Relaxed surfaces of CuCo4Se8 (F-43m)

Miller indices refer to the conventional cell with roughly a = 10.0 Å. A slab's termination, or an adsorbate's site, needn't be the most stable one. Unless it was free, the lattice is the bulk crystal's, which may come from another functional.

A (100) slab (12 Co, 3 Cu and 24 Se atoms), relaxed in r2SCAN:
39
Lattice="6.9859 0 0 0 6.9859 0 0 0 26.7156" pbc="T T F"
Se 1.981 0 7.093
Se 5.005 0 7.093
Se 1.955 3.493 7.256
Se 5.031 3.493 7.256
Co 3.493 1.726 7.502
Co 3.493 5.26 7.502
Cu 0 0 8.354
Co 1.812 3.493 9.639
Co 5.173 3.493 9.639
Se 0 1.913 9.736
Se 3.493 1.866 9.709
Se 0 5.073 9.736
Se 3.493 5.12 9.709
Se 1.588 3.493 11.997
Se 5.398 3.493 11.997
Co 0 1.708 12.133
Co 0 5.278 12.133
Se 1.604 0 12.236
Se 5.382 0 12.236
Cu 3.493 3.493 13.358
Se 0 1.604 14.48
Se 0 5.382 14.48
Co 1.708 0 14.582
Co 5.278 0 14.582
Se 3.493 1.588 14.718
Se 3.493 5.398 14.718
Se 1.913 0 16.98
Se 5.073 0 16.98
Se 1.866 3.493 17.007
Se 5.12 3.493 17.007
Co 3.493 1.812 17.076
Co 3.493 5.173 17.076
Cu 0 0 18.361
Co 1.726 3.493 19.214
Co 5.26 3.493 19.214
Se 3.493 1.955 19.459
Se 3.493 5.031 19.459
Se 0 1.981 19.623
Se 0 5.005 19.623

A (111) slab (8 Co, 2 Cu and 16 Se atoms), relaxed in r2SCAN with the first 10 atoms held:
26
Lattice="6.9859 0 0 -3.4929 6.05 0 0 0 24.7896" pbc="T T F"
Se 0 4.033 11.131
Se 1.906 1.101 11.237
Se 5.079 1.101 11.237
Se 3.493 3.849 11.237
Cu 0 0 12.016
Co 3.493 2.017 12.774
Se 3.493 0.162 14.212
Se 1.887 2.944 14.212
Se 5.099 2.944 14.212
Se 0 0 14.351
Se 0 1.909 8.565
Se 3.493 2.017 8.627
Se -1.84 5.095 8.565
Se 1.84 5.095 8.565
Co 0 4.033 8.797
Co 3.493 0.055 9.886
Co 1.794 2.997 9.886
Co 5.192 2.997 9.886
Co 1.759 1.016 15.592
Co 5.226 1.016 15.592
Co 3.493 4.018 15.592
Cu 0 4.033 15.759
Se 0 1.862 16.938
Se 3.493 2.017 16.881
Se -1.881 5.119 16.938
Se 1.881 5.119 16.938

A (311) slab (16 Co, 4 Cu and 32 Se atoms), relaxed in r2SCAN with the first 18 atoms held:
52
Lattice="6.9859 0 0 -3.4929 11.5848 0 0 0 26.7945" pbc="T T F"
Co 0 10.487 11.507
Se 1.906 0.575 12.141
Se 5.079 0.575 12.141
Se 0 6.488 12.214
Se 3.493 6.415 12.414
Co 3.493 2.129 13.028
Co -1.709 7.91 12.964
Co 1.709 7.91 12.964
Cu 0 0 13.36
Se 0 9.394 13.583
Se 1.887 3.644 13.823
Se 5.099 3.644 13.823
Se 3.493 9.286 13.767
Co 3.493 5.221 14.485
Se -1.906 6.894 15.12
Se 1.906 6.894 15.12
Se 3.493 1.223 15.192
Se 0 1.15 15.393
Se 1.811 2.925 7.828
Se 5.175 2.925 7.828
Co 0 1.993 8.5
Co 0 4.368 8.625
Se -1.537 6.008 9.102
Se 1.537 6.008 9.102
Se 0 0.01 9.341
Se 3.493 0.084 9.42
Co 1.798 1.574 10.014
Co 5.188 1.574 10.014
Co 0 7.357 10.206
Cu 3.493 5.368 10.289
Se 0 3.081 10.524
Se 3.493 2.999 10.788
Se -1.618 8.931 10.82
Se 1.618 8.931 10.82
Co 1.757 2.65 15.954
Co 5.229 2.65 15.954
Co 3.493 8.495 15.996
Cu 0 6.316 16.387
Se 0 4.031 16.621
Se 3.493 4.129 16.567
Se -1.86 10.035 16.685
Se 1.86 10.035 16.685
Co 3.493 11.542 17.4
Se 1.584 1.638 18.122
Se 5.402 1.638 18.122
Se 3.493 7.58 18.196
Se 0 7.507 18.391
Cu 3.493 0.479 18.686
Co -1.731 9.036 18.666
Co 1.731 9.036 18.666
Se 3.493 10.374 19.503
Se 0 10.108 19.867

A (211) slab (24 Co, 6 Cu and 48 Se atoms), relaxed in r2SCAN with the first 32 atoms held:
78
Lattice="6.9859 0 0 0 17.1119 0 0 0 28.2138" pbc="T T F"
Se 1.906 0.778 11.977
Se 5.079 0.778 11.977
Co 1.783 13.562 12.048
Co 5.202 13.562 12.048
Se 1.606 9.212 12.15
Se 5.38 9.212 12.15
Se 3.493 14.916 12.915
Cu 0 0 13.077
Co 3.493 2.154 13.12
Se 0 6.589 13.077
Co 0 10.65 13.077
Se 0 14.777 13.077
Se 3.493 6.482 13.262
Se 1.587 12.186 13.993
Se 5.399 12.186 13.993
Co 1.709 7.858 14.064
Co 5.276 7.858 14.064
Se 1.887 3.508 14.167
Se 5.099 3.508 14.167
Se 0 9.212 14.932
Se 3.493 0.885 15.094
Co 3.493 4.946 15.094
Se 3.493 9.073 15.094
Cu 3.493 11.408 15.094
Co 0 13.562 15.137
Se 0 0.778 15.279
Se 1.906 6.482 16.01
Se 5.079 6.482 16.01
Co 1.783 2.154 16.081
Co 5.202 2.154 16.081
Se 1.606 14.916 16.183
Se 5.38 14.916 16.183
Se 1.823 3.897 8.161
Se 5.163 3.897 8.161
Co 0 2.875 8.634
Se 0 0.781 9.1
Se 3.493 0.855 9.203
Co 0 5.178 9.179
Se 1.552 6.707 9.909
Se 5.434 6.707 9.909
Co 1.79 2.196 10.065
Co 5.196 2.196 10.065
Se 1.644 15.11 10.126
Se 5.342 15.11 10.126
Co 3.493 14.177 10.643
Se 0 3.578 10.835
Cu 3.493 5.852 10.986
Co 3.493 16.487 11.017
Se 3.493 3.426 11.095
Se 3.493 12.085 11.178
Se 0 12.199 11.239
Co 0 7.787 11.251
Se 3.493 3.528 16.961
Se 0 3.314 17.139
Co 3.493 7.917 17.147
Co 0 16.403 17.129
Cu 0 5.673 17.168
Se 0 12.373 17.164
Cu 3.493 16.506 17.157
Se 3.493 12.227 17.286
Se 1.611 0.765 18.018
Se 5.375 0.765 18.018
Se 1.872 9.335 18.091
Se 5.114 9.335 18.091
Co 1.752 13.618 18.135
Co 5.234 13.618 18.135
Se 0 14.957 19.021
Se 3.493 14.968 19.022
Co 3.493 10.709 19.064
Se 3.493 6.647 19.16
Se 0 6.537 19.347
Co 1.729 8.01 19.868
Co 5.256 8.01 19.868
Se 1.936 12.262 20.082
Se 5.05 12.262 20.082
Cu 0 11.053 20.429
Se 3.493 9.18 20.922
Se 0 8.895 21.203
